Relaxed crystal structures

CaTbPd2P2 (P63/mmc), relaxed in r2SCAN:
{"group": "P6_3/mmc", "cell": {"a": 4.112, "c": 15.883}, "sites": [["Ca", "2a", 0, 0, 0], ["Tb", "2b", 0, 0, 0.25], ["Pd", "4f", "1/3", "2/3", 0.1297], ["P", "4f", "1/3", "2/3", 0.6275]]}

TbP (Fm-3m), relaxed in r2SCAN:
{"group": "Fm-3m", "cell": {"a": 5.696}, "sites": [["Tb", "4a", 0, 0, 0], ["P", "4b", 0.5, 0.5, 0.5]]}

Tb15P14 (I4/m), relaxed in r2SCAN:
{"group": "I4/m", "cell": {"a": 8.987, "c": 17.046}, "sites": [["Tb", "8h", 0.1028, 0.3065, 0], ["Tb", "2b", 0, 0, 0.5], ["Tb", "4e", 0, 0, 0.1713], ["Tb", "16i", 0.3988, 0.1992, 0.1667], ["P", "8h", 0.3993, 0.199, 0], ["P", "16i", 0.0994, 0.2984, 0.1657], ["P", "4e", 0, 0, 0.333]]}

Tb15PdP14 (I4/m), relaxed in r2SCAN:
{"group": "I4/m", "cell": {"a": 9.014, "c": 17.104}, "sites": [["Tb", "8h", 0.1029, 0.3078, 0], ["Tb", "2b", 0, 0, 0.5], ["Tb", "4e", 0, 0, 0.1724], ["Tb", "16i", 0.3986, 0.1992, 0.1667], ["Pd", "2a", 0, 0, 0], ["P", "8h", 0.3991, 0.2001, 0], ["P", "16i", 0.0997, 0.2992, 0.166], ["P", "4e", 0, 0, 0.3338]]}
